Relaxed surfaces of CaLiMg3N3 (R3m)

Miller indices refer to the conventional cell with roughly a = 3.5 Å, c = 26.6 Å. A slab's termination, or an adsorbate's site, needn't be the most stable one. Unless it was free, the lattice is the bulk crystal's, which may come from another functional.

A (0001) slab (2 Ca, 2 Li, 6 Mg and 6 N atoms), relaxed in r2SCAN+rVV10 with the first 7 atoms held:
16
Lattice="3.5225 0 0 -1.7612 3.0506 0 0 0 31.3904" pbc="T T F"
Ca 0 0 12.819
N 0 2.034 14.318
Mg 1.761 1.017 14.991
Li 0 2.034 16.4
N 1.761 1.017 17.197
Mg 0 0 17.801
Mg 1.761 1.017 19.52
Li 0 0 7.472
N 0 2.034 8.382
Mg 1.761 1.017 8.912
Mg 0 2.034 10.631
N 1.761 1.017 11.18
N 0 0 20.043
Ca 0 2.034 21.698
N 1.761 1.017 23.25
Mg 0 0 23.886

A (11-20) slab (6 Ca, 6 Li, 18 Mg and 18 N atoms), relaxed in r2SCAN+rVV10:
48
Lattice="6.1011 0 0 2.0337 8.8898 0 0 0 23.8262" pbc="T T F"
Li 1.675 2.229 5.919
N 1.971 1.49 7.526
N 4.321 4.487 7.632
Mg 6.326 5.049 7.578
Mg 4.301 6.568 7.577
Mg 3.791 2.51 7.719
N 6.235 7.153 7.663
Ca 8.047 8.818 7.655
Ca 3.048 0.022 9.143
N 5.05 1.575 9.186
Mg 1.015 2.304 9.179
Mg 3.015 4.944 9.177
N 3.078 7.223 9.153
Li 5.173 3.752 9.317
N 1.021 4.462 9.41
Mg 7.155 6.704 9.424
Mg 4.065 6.758 10.948
N 2.011 1.574 11.028
Mg 4.044 2.254 10.989
Li 1.98 3.628 11.022
N 4.058 4.437 10.995
Ca 6.108 0.104 11.098
Mg 6.073 5.049 11.135
N 6.093 7.242 11.124
Ca 3.057 0.104 12.729
Mg 3.023 5.049 12.692
N 3.043 7.242 12.702
N 5.062 1.574 12.798
Mg 0.993 2.254 12.837
Li 5.031 3.628 12.805
N 7.108 4.437 12.831
Mg 7.116 6.758 12.879
N 4.071 4.462 14.416
Mg 4.104 6.704 14.402
Li 2.122 3.752 14.509
N 1.999 1.575 14.641
Mg 4.066 2.304 14.647
Mg 6.065 4.944 14.649
Ca 6.099 0.022 14.684
N 6.128 7.223 14.673
Mg 0.74 2.51 16.107
N 1.27 4.487 16.194
Mg 3.275 5.049 16.248
Mg 7.351 6.568 16.249
N 3.184 7.153 16.163
Ca 4.996 8.818 16.172
N 5.022 1.49 16.301
Li 4.725 2.229 17.907

A (0001) slab (2 Ca, 2 Li, 6 Mg and 6 N atoms), relaxed in r2SCAN+rVV10 with the first 7 atoms held:
16
Lattice="3.5225 0 0 -1.7612 3.0506 0 0 0 31.0806" pbc="T T F"
Mg 0 2.034 11.871
Li 0 0 13.28
N 0 2.034 14.077
Mg 1.761 1.017 14.681
Mg 0 2.034 16.4
N 1.761 1.017 16.869
Ca 0 0 18.589
Mg 0 0 7.458
N 0 2.034 8.051
Ca 1.761 1.017 9.67
N 0 0 11.237
N 0 2.034 20.131
Mg 1.761 1.017 20.771
Li 0 2.034 22.201
N 1.761 1.017 23.013
Mg 0 0 23.623

A (10-14) slab (4 Ca, 4 Li, 12 Mg and 12 N atoms), relaxed in r2SCAN+rVV10 with the first 14 atoms held:
32
Lattice="3.5225 0 0 0 9.7761 0 0 0 25.2263" pbc="T T F"
Li 0 2.41 10.657
N 0 6.52 11.013
Ca 1.761 8.507 11.223
N 1.761 3.558 11.25
N 0 0.518 11.523
Mg 0 4.53 11.924
Mg 1.761 1.552 12.168
Mg 0 6.94 13.058
Li 1.761 3.68 13.431
N 1.761 7.789 13.787
Ca 0 0 13.997
N 0 4.827 14.024
N 1.761 1.787 14.297
Mg 1.761 5.8 14.698
Li 1.761 1.042 7.695
Mg 0 4.314 7.657
N 1.761 5.177 8.219
Ca 0 7.358 8.39
N 0 2.293 8.509
N 1.761 8.985 8.818
Mg 1.761 3.145 9.161
Mg 0 0.315 9.371
Mg 1.761 5.666 10.242
Mg 0 2.808 14.942
Mg 1.761 8.225 15.793
Li 0 5.008 16.195
N 0 9.062 16.538
Ca 1.761 1.148 16.842
N 1.761 6.117 16.84
N 0 3.112 17.06
Mg 0 7.169 17.438
Mg 1.761 4.047 17.555

A (10-17) slab (5 Ca, 5 Li, 15 Mg and 15 N atoms), relaxed in r2SCAN+rVV10 with the first 16 atoms held:
40
Lattice="3.5225 0 0 -1.7612 11.3883 0 0 0 26.4134" pbc="T T F"
Li 0 11.006 11.047
N 0 0.875 11.343
Mg 1.761 1.982 11.759
Mg 1.761 4.595 12.273
N 0 9.381 12.348
Ca 1.761 7.575 12.492
Mg 1.761 10.542 12.722
N 0 5.597 12.773
Li 0 1.524 13.429
N 1.761 2.782 13.724
Mg 0 3.889 14.141
Mg 0 6.502 14.654
N 1.761 11.288 14.73
Ca 0 9.482 14.873
Mg 1.761 1.06 15.103
N 1.761 7.504 15.154
Ca 1.761 3.715 7.621
Mg 1.761 0.699 7.652
N 0 5.358 7.79
N 0 1.699 7.997
Mg 1.761 6.485 7.979
Li 1.761 9.258 8.494
N 0 10.419 8.985
Mg 0 0.065 9.445
N 1.761 7.51 9.849
Mg 0 2.716 9.854
Ca 0 5.648 10.131
Mg 0 8.653 10.233
N 1.761 3.67 10.409
Li 1.761 3.503 15.785
N 0 4.67 16.163
Mg 1.761 5.821 16.641
Mg 1.761 8.447 16.973
N 1.761 1.844 17.067
Mg 0 2.839 17.293
Ca 1.761 11.298 17.326
N 0 9.524 17.414
N 1.761 6.871 18.49
Li 0 5.677 18.644
Mg 0 8.036 18.841
